Relaxed point defects in IrPSe (P213)

Each is one defect in a periodic cell, named by the atoms that it adds and removes. Nearby atoms may have rearranged, and its site needn't be the most stable one. Unless it was free, the lattice is the bulk crystal's, which may come from another functional.

One interstitial Ir atom (Ir17P16Se16, charge +3), loosely relaxed in r2SCAN:
49
Lattice="5.8296 -5.8296 -5.8296 5.8296 5.8296 -5.8296 5.8296 -5.8296 5.8296" pbc="T T T"
Ir 11.653 -0.069 -11.517
P 12.32 -0.745 -9.368
P 9.477 -2.149 -8.253
Se 10.988 0.652 -8.058
Se 12.374 -2.209 -6.499
P 8.062 0.729 -6.529
Ir 9.225 -2.658 -6.068
Ir 14.647 -3.033 -5.912
Ir 11.703 -5.729 -5.77
Ir 5.905 0.108 -5.763
Ir 7.139 -3.655 -5.356
Se 9.481 -0.52 -5.164
Se 9.413 -6.529 -5.117
P 11.122 -3.565 -5.129
P 5.133 2.208 -5.129
P 12.303 -6.477 -3.642
Se 13.876 -3.58 -3.573
P 6.5 -0.697 -3.605
P 12.319 -0.665 -3.574
Se 8.078 2.213 -3.587
Se 8.085 -3.72 -3.241
Ir 5.756 -2.875 -2.989
Ir 11.589 -2.828 -2.977
Ir 5.751 2.965 -3.003
Ir 14.483 -5.881 -2.878
Ir 8.683 -5.981 -2.755
Ir 2.832 -0.104 -2.818
Ir 8.665 -0.105 -2.848
P 9.426 -8.127 -2.254
Se 5.152 0.647 -2.259
Se 10.983 -5.151 -2.243
P 3.571 -2.251 -2.24
P 9.46 -2.2 -2.201
Se 10.972 0.684 -2.246
Se 12.54 -7.751 -1.006
Se 6.482 -2.226 -0.674
P 2.11 0.402 -0.7
P 8.038 0.662 -0.706
P 8.108 -5.192 -0.605
Se 12.295 -2.302 -0.646
Ir 2.99 -2.99 -0.083
Ir 8.825 -3.005 -0.055
Ir 5.936 -5.719 0.09
P 5.158 -3.582 0.649
Se 9.442 -6.54 0.693
Se 9.337 -0.706 0.654
P 10.768 -9.579 0.765
Se 8.063 -3.608 2.252
Ir 5.756 -2.824 2.764

One interstitial Ir atom (Ir17P16Se16, charge -1), loosely relaxed in r2SCAN:
49
Lattice="5.8296 -5.8296 -5.8296 5.8296 5.8296 -5.8296 5.8296 -5.8296 5.8296" pbc="T T T"
P 12.303 -0.656 -9.414
Ir 11.562 -2.804 -8.835
P 9.397 -2.264 -8.063
Se 10.959 0.684 -8.063
P 7.878 0.872 -6.623
P 13.897 -5.153 -6.497
Se 12.37 -2.241 -6.523
Ir 8.953 -3.202 -5.934
Ir 14.633 -2.999 -5.925
Ir 11.75 -5.761 -5.754
Ir 5.902 -5.735 -5.746
Ir 7.859 -0.942 -5.447
Se 15.221 -6.483 -5.158
P 11.071 -3.647 -5.148
Se 9.99 -1.038 -4.814
P 6.463 -0.656 -3.651
P 12.311 -6.513 -3.607
Se 8.085 -3.617 -3.59
Se 13.907 -3.587 -3.602
Se 8.051 2.229 -3.599
Ir 11.626 -2.861 -2.971
Ir 5.723 -2.822 -3.013
Ir 8.651 -5.913 -2.848
Ir 14.454 -5.891 -2.836
Ir 2.838 -0.084 -2.823
Ir 8.628 -0.054 -2.774
P 9.384 -8.077 -2.274
Se 10.932 -5.141 -2.294
P 3.58 -2.226 -2.253
P 9.408 -2.237 -2.205
Se 5.135 0.703 -2.223
Se 12.169 -8.108 -0.748
P 8.076 -5.112 -0.705
Se 6.466 -2.236 -0.698
Se 12.302 -2.191 -0.653
P 2.24 0.641 -0.678
Ir 2.98 -2.977 -0.1
Ir 8.786 -2.956 -0.079
Ir 5.98 -5.709 0.046
Ir 11.463 -5.566 0.041
P 5.141 -3.603 0.626
P 10.946 -9.426 0.68
Se 9.34 -6.481 0.657
P 10.907 -3.491 0.683
Se 3.592 -0.707 0.675
Se 8.061 -3.589 2.236
P 6.577 -6.505 2.263
Ir 5.725 -2.846 2.782
Se 5.168 -5.157 3.575

One interstitial Ir atom (Ir17P16Se16, charge -3), loosely relaxed in r2SCAN:
49
Lattice="5.8296 -5.8296 -5.8296 5.8296 5.8296 -5.8296 5.8296 -5.8296 5.8296" pbc="T T T"
P 12.312 -0.664 -9.424
Se 10.953 0.668 -8.076
P 9.439 -2.223 -8.021
P 7.91 0.865 -6.656
P 13.898 -5.151 -6.488
Se 12.366 -2.224 -6.531
Ir 8.911 -3.205 -5.926
Ir 14.621 -3.008 -5.912
Ir 11.737 -5.757 -5.75
Ir 5.905 -5.747 -5.755
Ir 7.859 -0.896 -5.392
Se 15.224 -6.499 -5.153
P 11.035 -3.642 -5.157
Se 9.995 -1.01 -4.806
P 12.31 -6.513 -3.612
Se 8.075 -3.622 -3.598
Se 13.888 -3.58 -3.612
P 6.466 -0.703 -3.641
Se 8.061 2.226 -3.599
Ir 11.615 -2.865 -2.978
Ir 5.698 -2.837 -2.995
Ir 5.735 3.019 -3.025
Ir 8.656 -5.914 -2.857
Ir 14.45 -5.868 -2.874
Ir 2.839 -0.084 -2.82
Ir 8.619 -0.053 -2.756
P 9.4 -8.074 -2.261
Se 10.935 -5.139 -2.291
P 3.57 -2.228 -2.253
P 9.404 -2.229 -2.197
Se 5.137 0.699 -2.227
Se 12.233 -8.1 -0.716
P 8.081 -5.11 -0.705
Se 6.459 -2.241 -0.691
Se 12.296 -2.193 -0.669
P 2.239 0.635 -0.686
Ir 2.977 -2.967 -0.112
Ir 8.791 -2.962 -0.08
Ir 5.982 -5.699 0.024
Ir 11.453 -5.564 0.043
Se 9.345 -6.485 0.643
P 5.137 -3.617 0.635
P 10.938 -9.437 0.686
P 10.914 -3.499 0.682
Se 3.587 -0.712 0.674
P 6.589 -6.517 2.239
Se 8.076 -3.576 2.247
Ir 5.732 -2.847 2.785
Se 5.165 -5.154 3.57

One interstitial Ir atom (Ir17P16Se16, charge +2, atomic moments summing to 0.8 μB), loosely relaxed in r2SCAN:
49
Lattice="5.8296 -5.8296 -5.8296 5.8296 5.8296 -5.8296 5.8296 -5.8296 5.8296" pbc="T T T"
P 12.311 -0.668 -9.424
P 9.411 -2.251 -8.105
Se 10.972 0.672 -8.074
P 7.915 0.828 -6.642
P 13.895 -5.135 -6.49
Se 12.373 -2.233 -6.542
Ir 8.884 -3.147 -5.953
Ir 8.803 2.828 -5.932
Ir 5.892 -5.752 -5.747
Ir 11.738 -5.748 -5.745
Ir 7.765 -0.919 -5.273
Se 15.22 -6.48 -5.164
P 11.053 -3.632 -5.186
Se 9.956 -0.988 -4.821
P 12.318 -6.503 -3.587
Se 8.068 -3.631 -3.585
Se 13.897 -3.574 -3.611
Se 8.064 2.237 -3.596
P 6.402 -0.661 -3.495
Ir 5.72 -2.833 -2.998
Ir 11.575 -2.805 -3.034
Ir 5.744 3.013 -3.027
Ir 8.653 -5.912 -2.849
Ir 14.458 -5.894 -2.838
Ir 2.842 -0.085 -2.829
Ir 8.645 -0.07 -2.799
P 9.404 -8.067 -2.268
Se 10.918 -5.094 -2.306
P 3.568 -2.241 -2.252
P 9.378 -2.247 -2.212
Se 5.108 0.728 -2.209
Se 12.366 -8.319 -0.768
P 8.074 -5.114 -0.714
Se 6.468 -2.236 -0.681
Se 12.307 -2.204 -0.691
P 2.247 0.572 -0.677
Ir 8.829 -8.815 -0.102
Ir 8.78 -2.963 -0.091
Ir 11.512 -5.509 0.01
Ir 5.974 -5.716 0.057
P 5.144 -3.593 0.635
P 10.945 -9.449 0.691
Se 9.373 -6.461 0.66
P 10.903 -3.461 0.661
Se 3.598 -0.713 0.684
Se 8.062 -3.59 2.22
P 6.581 -6.48 2.256
Ir 5.734 -2.837 2.793
Se 5.164 -5.15 3.577

One interstitial Ir atom (Ir17P16Se16, charge +4, atomic moments summing to 0.8 μB), loosely relaxed in r2SCAN:
49
Lattice="5.8296 -5.8296 -5.8296 5.8296 5.8296 -5.8296 5.8296 -5.8296 5.8296" pbc="T T T"
Ir 11.639 -0.054 -11.543
P 12.31 -0.742 -9.376
P 9.472 -2.155 -8.27
Se 10.986 0.652 -8.055
Se 12.368 -2.209 -6.506
P 8.062 0.727 -6.52
Ir 9.235 -2.674 -6.075
Ir 14.648 -3.024 -5.914
Ir 11.703 -5.729 -5.771
Ir 5.909 0.092 -5.758
Ir 7.146 -3.715 -5.326
Se 9.477 -0.529 -5.157
Se 9.413 -6.53 -5.127
P 11.131 -3.568 -5.124
P 12.299 -6.473 -3.636
Se 13.87 -3.583 -3.574
P 6.502 -0.69 -3.598
P 12.324 -0.668 -3.583
Se 8.076 2.224 -3.588
Se 8.089 -3.657 -3.209
Ir 5.753 -2.876 -2.993
Ir 11.589 -2.823 -2.977
Ir 5.748 2.963 -3.012
Ir 14.48 -5.883 -2.869
Ir 8.668 -5.957 -2.78
Ir 2.838 -0.11 -2.833
Ir 8.668 -0.093 -2.843
P 9.424 -8.108 -2.251
Se 5.153 0.648 -2.262
Se 10.98 -5.151 -2.242
P 3.568 -2.258 -2.244
P 9.479 -2.17 -2.183
Se 12.585 -7.768 -0.978
Se 12.299 -2.307 -0.651
Se 6.477 -2.223 -0.67
P 2.118 0.357 -0.729
P 8.038 0.668 -0.706
P 8.1 -5.188 -0.612
Ir 2.99 -2.991 -0.081
Ir 8.824 -3.004 -0.055
Ir 5.931 -5.725 0.09
Se 9.443 -6.539 0.682
P 5.156 -3.581 0.657
P 10.961 -3.625 0.691
Se 9.329 -0.703 0.659
P 10.75 -9.587 0.787
Se 8.059 -3.614 2.248
Ir 5.761 -2.816 2.783
Se 5.145 -5.145 3.572

One interstitial Ir atom (Ir17P16Se16, charge -2, atomic moments summing to 0.7 μB), loosely relaxed in r2SCAN:
49
Lattice="5.8296 -5.8296 -5.8296 5.8296 5.8296 -5.8296 5.8296 -5.8296 5.8296" pbc="T T T"
P 12.307 -0.659 -9.419
Ir 11.565 -2.806 -8.842
Se 10.957 0.675 -8.07
P 9.414 -2.246 -8.047
P 7.895 0.861 -6.642
P 13.897 -5.151 -6.492
Se 12.368 -2.234 -6.524
Ir 8.926 -3.205 -5.936
Ir 14.629 -3.003 -5.921
Ir 11.742 -5.758 -5.751
Ir 5.903 -5.741 -5.751
Ir 7.861 -0.917 -5.399
Se 15.222 -6.491 -5.157
P 11.048 -3.643 -5.155
Se 9.998 -1.027 -4.809
P 12.311 -6.512 -3.609
Se 8.08 -3.617 -3.596
Se 13.898 -3.585 -3.608
P 6.459 -0.677 -3.638
Se 8.055 2.228 -3.599
Ir 11.621 -2.864 -2.975
Ir 5.71 -2.83 -3.001
Ir 8.653 -5.911 -2.855
Ir 14.454 -5.883 -2.858
Ir 2.839 -0.084 -2.824
Ir 8.622 -0.049 -2.765
P 9.391 -8.073 -2.269
Se 10.934 -5.14 -2.292
P 3.574 -2.228 -2.253
P 9.405 -2.231 -2.202
Se 5.134 0.703 -2.222
Se 12.207 -8.102 -0.731
P 8.08 -5.111 -0.708
Se 6.464 -2.238 -0.692
Se 12.299 -2.194 -0.661
P 2.238 0.635 -0.685
Ir 2.978 -2.974 -0.107
Ir 8.791 -2.959 -0.081
Ir 5.983 -5.703 0.035
Ir 11.459 -5.568 0.041
Se 9.343 -6.482 0.648
P 5.138 -3.609 0.63
P 10.945 -9.429 0.683
P 10.912 -3.497 0.683
Se 3.588 -0.711 0.673
Se 8.066 -3.583 2.239
P 6.583 -6.511 2.253
Ir 5.728 -2.844 2.785
Se 5.166 -5.155 3.572

One interstitial P atom (Ir16P17Se16, charge +1), loosely relaxed in r2SCAN:
49
Lattice="5.8296 -5.8296 -5.8296 5.8296 5.8296 -5.8296 5.8296 -5.8296 5.8296" pbc="T T T"
P 12.287 -0.795 -9.408
Ir 8.667 -0.105 -8.655
P 9.412 -2.265 -8.075
Se 10.988 0.629 -8.076
P 13.897 -5.146 -6.454
Se 12.327 -2.259 -6.484
P 8.073 0.671 -6.513
Se 6.514 3.558 -6.489
Ir 8.813 -3.002 -5.908
Ir 14.642 -3.026 -5.893
Ir 8.83 2.81 -5.912
Ir 5.869 -5.814 -5.784
Ir 11.735 -5.761 -5.732
Ir 5.918 0.068 -5.748
Se 9.517 -0.582 -5.217
P 10.987 -3.605 -5.133
P 5.166 2.207 -5.145
Se 7.677 -4.269 -3.914
P 8.135 -2.183 -3.668
P 12.328 -6.524 -3.576
Se 13.908 -3.617 -3.571
P 6.487 -0.648 -3.587
Se 8.07 2.249 -3.584
Ir 5.73 -2.854 -2.979
Ir 11.611 -2.849 -2.987
Ir 5.736 2.953 -2.972
Ir 8.714 -6.035 -2.787
Ir 2.857 -0.11 -2.833
Ir 8.707 0.051 -2.75
P 9.447 -8.138 -2.211
Se 10.99 -5.176 -2.238
P 3.577 -2.263 -2.23
Se 5.129 0.678 -2.203
P 9.553 -2.137 -2.104
Se 12.314 -8.087 -0.676
P 8.119 -5.182 -0.669
Se 6.515 -2.248 -0.664
P 2.235 0.622 -0.716
Ir 8.834 -3.031 -0.071
Ir 5.951 -5.747 0.06
P 10.939 -9.46 0.652
Se 9.434 -6.532 0.676
P 5.188 -3.601 0.667
Se 3.602 -0.727 0.663
Se 9.403 -0.707 0.689
P 6.532 -6.527 2.233
Se 8.085 -3.622 2.25
Ir 5.774 -2.866 2.837
Se 5.207 -5.154 3.578

One interstitial P atom (Ir16P17Se16, charge +3), loosely relaxed in r2SCAN:
49
Lattice="5.8296 -5.8296 -5.8296 5.8296 5.8296 -5.8296 5.8296 -5.8296 5.8296" pbc="T T T"
P 12.362 -0.709 -9.38
Ir 8.689 -0.09 -8.669
P 9.439 -2.237 -8.11
Se 12.299 -2.223 -6.518
P 8.105 0.699 -6.51
Se 6.523 3.596 -6.497
Ir 14.585 -2.983 -5.96
Ir 8.828 -3.017 -5.914
Ir 11.752 -5.748 -5.774
Ir 5.929 0.116 -5.762
Ir 5.997 -5.742 -5.744
P 6.584 -3.569 -5.234
P 11.035 -3.595 -5.156
Se 9.434 -0.67 -5.171
P 5.164 2.243 -5.158
P 12.355 -6.493 -3.633
Se 13.848 -3.591 -3.559
P 6.54 -0.652 -3.599
Se 8.091 2.231 -3.608
Se 8.221 -3.631 -3.432
Ir 5.823 -2.837 -2.989
Ir 11.582 -2.804 -2.98
Ir 5.764 2.984 -3.004
Ir 2.882 -0.106 -2.872
Ir 8.702 -5.946 -2.822
Ir 8.701 -0.075 -2.839
P 9.42 -8.097 -2.261
Se 11.012 -5.144 -2.258
Se 5.19 0.668 -2.269
Se 5.183 -5.171 -2.207
P 3.596 -2.241 -2.249
P 9.492 -2.149 -2.186
Se 12.446 -7.827 -0.933
P 8.093 -5.18 -0.66
Se 6.508 -2.233 -0.681
P 2.377 0.595 -0.736
P 8.063 0.674 -0.709
Ir 3.02 -2.991 -0.096
Ir 8.839 -2.998 -0.105
Ir 5.925 -5.755 0.08
Se 9.44 -6.526 0.64
P 5.172 -3.61 0.642
Se 3.627 -0.704 0.679
Se 9.418 -0.721 0.659
P 10.354 -9.821 1.057
P 6.521 -6.499 2.235
Se 8.095 -3.61 2.218
Ir 5.777 -2.84 2.775
Se 5.202 -5.135 3.571

One interstitial P atom (Ir16P17Se16, charge +5), loosely relaxed in r2SCAN:
49
Lattice="5.8296 -5.8296 -5.8296 5.8296 5.8296 -5.8296 5.8296 -5.8296 5.8296" pbc="T T T"
P 12.24 -0.674 -9.46
Ir 11.555 -2.812 -8.837
P 9.395 -2.226 -8.108
Se 10.942 0.686 -8.101
P 13.844 -5.11 -6.532
Se 12.282 -2.241 -6.512
P 8.078 0.687 -6.517
Ir 8.786 -3.005 -5.956
Ir 14.603 -2.985 -5.936
Ir 8.794 2.844 -5.942
Ir 11.714 -5.762 -5.794
Ir 5.872 -5.739 -5.78
Ir 5.912 0.076 -5.736
P 10.959 -3.613 -5.214
Se 9.374 -0.672 -5.208
P 5.195 2.238 -5.144
P 12.388 -6.61 -3.759
Se 7.84 -3.621 -3.816
Se 13.868 -3.574 -3.613
P 12.295 -0.652 -3.619
P 6.44 -0.642 -3.584
Se 8.038 2.292 -3.628
Ir 5.702 -2.832 -3.024
Ir 11.507 -2.84 -2.983
Ir 8.63 -5.945 -2.876
Ir 14.458 -5.915 -2.879
Ir 8.615 0.014 -2.879
P 9.409 -8.111 -2.257
P 3.535 -2.228 -2.263
Se 5.106 0.698 -2.264
Se 11.264 -5.293 -2.219
P 9.506 -1.843 -2.234
P 9.398 -3.958 -2.138
Se 12.306 -8.067 -0.701
Se 6.457 -2.255 -0.716
Se 12.317 -2.224 -0.672
P 2.212 0.667 -0.721
P 7.971 -5.291 -0.595
Ir 8.844 -3.03 -0.17
Ir 5.831 -5.761 0.068
P 10.93 -9.415 0.622
P 5.12 -3.592 0.634
Se 3.551 -0.686 0.62
Se 9.389 -0.655 0.621
Se 9.418 -6.533 0.669
Se 8.074 -3.596 2.207
Ir 5.755 -2.824 2.773
Ir 8.638 -5.917 2.957
Se 5.162 -5.098 3.557

One interstitial P atom (Ir16P17Se16, charge -1), loosely relaxed in r2SCAN:
49
Lattice="5.8296 -5.8296 -5.8296 5.8296 5.8296 -5.8296 5.8296 -5.8296 5.8296" pbc="T T T"
Ir 11.596 -2.797 -8.834
P 9.452 -2.204 -8.146
Se 12.306 -2.226 -6.515
P 8.086 0.681 -6.491
Se 6.516 3.599 -6.455
Ir 8.747 -2.875 -6.102
Ir 14.606 -3.028 -5.934
Ir 8.801 2.829 -5.886
Ir 5.861 -5.764 -5.777
Ir 11.696 -5.747 -5.719
Ir 5.913 0.072 -5.707
Se 9.408 -0.682 -5.183
P 5.169 2.243 -5.127
P 10.809 -3.617 -5.032
Se 7.418 -3.559 -4.202
P 6.548 -6.484 -3.572
P 12.351 -6.539 -3.613
Se 13.9 -3.582 -3.583
Se 8.069 2.185 -3.58
P 6.459 -0.648 -3.544
P 9.299 -3.902 -3.334
Ir 11.69 -2.762 -2.955
Ir 5.607 -2.728 -2.959
Ir 14.512 -5.902 -2.855
Ir 8.634 -0.115 -2.839
Ir 8.795 -6.008 -2.712
Se 5.158 -5.129 -2.25
Se 10.97 0.671 -2.27
P 9.396 -8.18 -2.246
P 3.514 -2.211 -2.199
Se 5.134 0.721 -2.209
Se 11.126 -5.237 -2.148
P 9.514 -2.181 -2.122
Se 12.238 -8.034 -0.757
P 8.089 -5.16 -0.657
Se 6.492 -2.219 -0.684
P 2.204 0.7 -0.733
P 8.03 0.665 -0.668
Ir 8.826 -3.006 -0.04
Ir 5.905 -5.748 0.068
P 10.859 -9.432 0.623
P 5.155 -3.596 0.646
Se 9.402 -6.522 0.69
Se 3.562 -0.684 0.678
Se 9.402 -0.676 0.669
P 6.513 -6.484 2.234
Se 8.077 -3.585 2.228
Ir 5.735 -2.856 2.801
Ir 8.65 -5.902 2.998

One interstitial P atom (Ir16P17Se16, charge -3), loosely relaxed in r2SCAN:
49
Lattice="5.8296 -5.8296 -5.8296 5.8296 5.8296 -5.8296 5.8296 -5.8296 5.8296" pbc="T T T"
Ir 11.56 -2.778 -8.805
P 9.414 -2.211 -8.061
P 7.964 0.777 -6.643
P 13.856 -5.123 -6.485
Se 12.35 -2.198 -6.489
Se 6.497 3.619 -6.498
Ir 8.812 -3.148 -5.981
Ir 14.629 -2.988 -5.909
Ir 5.892 -5.808 -5.711
Ir 11.716 -5.702 -5.739
P 7.605 -1.113 -5.675
Ir 5.78 0.323 -5.721
Se 15.201 -6.487 -5.162
P 10.975 -3.575 -5.153
Se 9.825 -0.692 -4.811
P 6.598 -0.706 -3.716
P 6.495 -6.489 -3.559
P 12.305 -6.503 -3.602
Se 8.086 -3.601 -3.571
Se 13.886 -3.588 -3.592
Se 8.052 2.239 -3.588
Ir 5.742 -2.818 -3.011
Ir 11.605 -2.843 -3
Ir 14.47 -5.902 -2.89
Ir 8.679 -5.916 -2.843
Ir 2.837 -0.099 -2.818
Ir 8.696 -0.005 -2.747
P 9.398 -8.064 -2.258
Se 5.138 -5.111 -2.215
Se 10.967 -5.136 -2.231
P 3.584 -2.231 -2.246
P 9.439 -2.196 -2.203
Se 5.147 0.713 -2.224
Se 10.996 0.651 -2.224
Se 12.28 -8.603 -0.805
P 8.12 -5.112 -0.693
Se 6.473 -2.196 -0.697
P 2.243 0.568 -0.662
Ir 3 -2.993 -0.086
Ir 8.801 -2.931 -0.079
Ir 6.022 -5.658 0.074
P 5.145 -3.585 0.632
Se 9.452 -6.492 0.663
P 10.917 -3.465 0.71
Se 3.58 -0.707 0.678
P 10.889 -9.519 0.757
P 6.53 -6.513 2.239
Se 8.08 -3.592 2.217
Ir 5.72 -2.846 2.76

One interstitial P atom (Ir16P17Se16, charge +2, atomic moments summing to 0.8 μB), loosely relaxed in r2SCAN:
49
Lattice="5.8296 -5.8296 -5.8296 5.8296 5.8296 -5.8296 5.8296 -5.8296 5.8296" pbc="T T T"
P 12.291 -0.79 -9.39
Ir 8.671 -0.104 -8.654
P 9.412 -2.263 -8.073
Se 10.988 0.636 -8.067
P 13.903 -5.158 -6.464
Se 12.329 -2.264 -6.48
P 8.059 0.679 -6.523
Se 6.523 3.563 -6.476
Ir 8.814 -2.991 -5.897
Ir 14.641 -3.029 -5.902
Ir 8.833 2.806 -5.909
Ir 5.881 -5.801 -5.761
Ir 5.907 0.072 -5.756
Ir 11.741 -5.767 -5.734
Se 9.502 -0.593 -5.233
P 10.996 -3.606 -5.129
P 5.166 2.211 -5.142
Se 7.664 -4.266 -3.95
P 12.332 -6.528 -3.578
Se 13.916 -3.62 -3.576
P 8.147 -2.144 -3.632
P 6.424 -0.629 -3.602
Se 8.074 2.238 -3.583
Ir 11.622 -2.851 -2.981
Ir 5.739 -2.84 -2.988
Ir 5.739 2.948 -2.968
Ir 8.703 -6.018 -2.794
Ir 2.859 -0.11 -2.84
Ir 8.705 -0.002 -2.789
P 9.444 -8.135 -2.216
Se 10.992 -5.181 -2.244
P 3.578 -2.264 -2.231
Se 5.134 0.682 -2.196
P 9.581 -2.185 -2.088
Se 12.31 -8.086 -0.679
P 8.109 -5.175 -0.671
Se 6.516 -2.25 -0.66
P 2.25 0.625 -0.72
Ir 8.838 -3.024 -0.061
Ir 5.947 -5.753 0.073
P 10.935 -9.448 0.651
Se 9.421 -6.532 0.667
P 5.188 -3.604 0.671
Se 3.61 -0.73 0.662
Se 9.41 -0.702 0.691
P 6.531 -6.531 2.238
Se 8.085 -3.621 2.252
Ir 5.772 -2.867 2.837
Se 5.203 -5.162 3.584

One interstitial P atom (Ir16P17Se16, charge +4, atomic moments summing to 0.7 μB), loosely relaxed in r2SCAN:
49
Lattice="5.8296 -5.8296 -5.8296 5.8296 5.8296 -5.8296 5.8296 -5.8296 5.8296" pbc="T T T"
P 12.363 -0.716 -9.375
Ir 8.688 -0.087 -8.675
P 9.435 -2.241 -8.118
Se 12.298 -2.222 -6.524
P 8.107 0.696 -6.51
Se 6.52 3.607 -6.492
Ir 8.838 -3.01 -5.917
Ir 14.564 -2.994 -5.946
Ir 11.747 -5.753 -5.777
Ir 5.931 0.109 -5.762
Ir 5.979 -5.708 -5.726
P 6.668 -3.592 -5.195
P 11.044 -3.601 -5.156
Se 9.436 -0.669 -5.171
P 5.163 2.244 -5.158
P 12.347 -6.491 -3.629
P 6.538 -0.648 -3.603
Se 8.085 2.228 -3.61
Se 13.855 -3.591 -3.549
Se 8.249 -3.644 -3.414
Ir 5.812 -2.865 -3.038
Ir 11.581 -2.806 -2.982
Ir 5.76 2.981 -3.007
Ir 2.88 -0.106 -2.875
Ir 8.703 -5.95 -2.817
Ir 8.701 -0.073 -2.839
P 9.409 -8.103 -2.26
Se 11.011 -5.146 -2.253
Se 5.186 0.664 -2.272
Se 5.185 -5.185 -2.221
P 3.587 -2.238 -2.245
P 9.501 -2.137 -2.177
Se 12.408 -7.848 -0.905
P 8.091 -5.179 -0.657
Se 6.502 -2.242 -0.691
P 2.389 0.592 -0.738
P 8.046 0.672 -0.717
Ir 3.019 -2.992 -0.093
Ir 8.842 -2.993 -0.103
Ir 5.921 -5.752 0.08
Se 9.434 -6.52 0.642
P 5.17 -3.609 0.642
Se 3.628 -0.711 0.685
Se 9.4 -0.705 0.653
P 10.395 -9.755 1.003
P 6.518 -6.5 2.232
Se 8.09 -3.609 2.218
Ir 5.778 -2.837 2.785
Se 5.2 -5.132 3.568

One interstitial P atom (Ir16P17Se16, charge -2, atomic moments summing to 0.7 μB), loosely relaxed in r2SCAN:
49
Lattice="5.8296 -5.8296 -5.8296 5.8296 5.8296 -5.8296 5.8296 -5.8296 5.8296" pbc="T T T"
Ir 11.561 -2.782 -8.802
P 9.404 -2.231 -8.067
P 7.959 0.782 -6.638
P 13.861 -5.123 -6.485
Se 12.347 -2.194 -6.491
Se 6.495 3.62 -6.495
Ir 8.801 -3.157 -5.955
Ir 14.623 -2.99 -5.909
Ir 5.893 -5.8 -5.712
Ir 11.719 -5.708 -5.738
P 7.619 -1.104 -5.655
Ir 5.781 0.322 -5.711
Se 15.203 -6.485 -5.165
P 10.976 -3.576 -5.153
Se 9.825 -0.704 -4.83
P 6.582 -0.694 -3.694
P 6.493 -6.492 -3.559
P 12.309 -6.504 -3.601
Se 8.076 -3.609 -3.574
Se 13.886 -3.588 -3.594
Se 8.055 2.233 -3.587
Ir 5.739 -2.821 -3.019
Ir 11.595 -2.839 -2.993
Ir 14.479 -5.906 -2.876
Ir 8.676 -5.912 -2.844
Ir 2.844 -0.097 -2.821
Ir 8.701 -0.022 -2.748
P 9.39 -8.068 -2.258
P 3.586 -2.234 -2.25
Se 5.15 -5.121 -2.219
Se 10.969 -5.144 -2.236
P 9.424 -2.211 -2.22
Se 11.003 0.648 -2.235
Se 5.149 0.715 -2.216
Se 12.271 -8.563 -0.805
P 8.121 -5.115 -0.689
Se 6.482 -2.191 -0.708
P 2.241 0.568 -0.67
Ir 3.004 -2.991 -0.091
Ir 8.806 -2.933 -0.085
Ir 6.011 -5.645 0.082
P 5.157 -3.561 0.622
P 10.89 -9.509 0.743
Se 9.447 -6.495 0.664
P 10.924 -3.461 0.706
Se 3.585 -0.702 0.677
P 6.542 -6.51 2.246
Se 8.077 -3.593 2.219
Ir 5.718 -2.853 2.763

One interstitial Se atom (Ir16P16Se17, charge +2), loosely relaxed in r2SCAN:
49
Lattice="5.8296 -5.8296 -5.8296 5.8296 5.8296 -5.8296 5.8296 -5.8296 5.8296" pbc="T T T"
P 9.425 -2.238 -8.141
Se 11.002 0.639 -8.121
Se 12.364 -2.258 -6.56
P 8.095 0.696 -6.618
P 13.997 -5.127 -6.414
Ir 8.85 -3.024 -5.98
Ir 8.821 2.806 -5.95
Ir 5.927 -5.752 -5.792
Ir 11.759 -5.77 -5.717
P 11.011 -3.589 -5.204
Se 9.477 -0.701 -5.242
Se 6.86 -1.008 -4.322
P 6.535 -6.51 -3.65
P 12.36 -0.71 -3.662
P 12.347 -6.535 -3.607
Se 8.115 -3.637 -3.62
Se 13.935 -3.597 -3.629
Se 8.087 2.226 -3.611
Ir 11.619 -2.833 -3.065
Ir 5.787 3.014 -3.085
Ir 8.688 -5.928 -2.893
Ir 14.518 -5.92 -2.894
Ir 5.749 -2.897 -2.928
Ir 8.753 -0.062 -2.757
Se 10.97 -5.124 -2.383
P 9.423 -8.079 -2.289
P 3.575 -2.263 -2.262
P 9.469 -2.274 -2.264
P 6.539 -0.648 -2.247
Se 4.967 0.889 -2.175
Se 12.348 -8.121 -0.847
P 8.093 -5.189 -0.726
Se 12.352 -2.223 -0.737
P 2.252 0.655 -0.716
Se 6.49 -2.433 -0.523
Ir 11.71 -5.672 -0.173
Ir 8.863 -8.817 -0.105
Ir 8.846 -3.038 -0.12
Ir 5.922 -5.792 0.021
P 11.019 -9.432 0.623
Se 9.444 -6.497 0.604
P 11.019 -3.578 0.577
Se 3.596 -0.702 0.627
Se 9.463 -0.72 0.648
P 5.086 -3.715 0.689
Se 8.085 -3.619 2.19
Ir 5.751 -2.876 2.776
Ir 8.674 -5.933 2.939
Se 5.213 -5.173 3.534
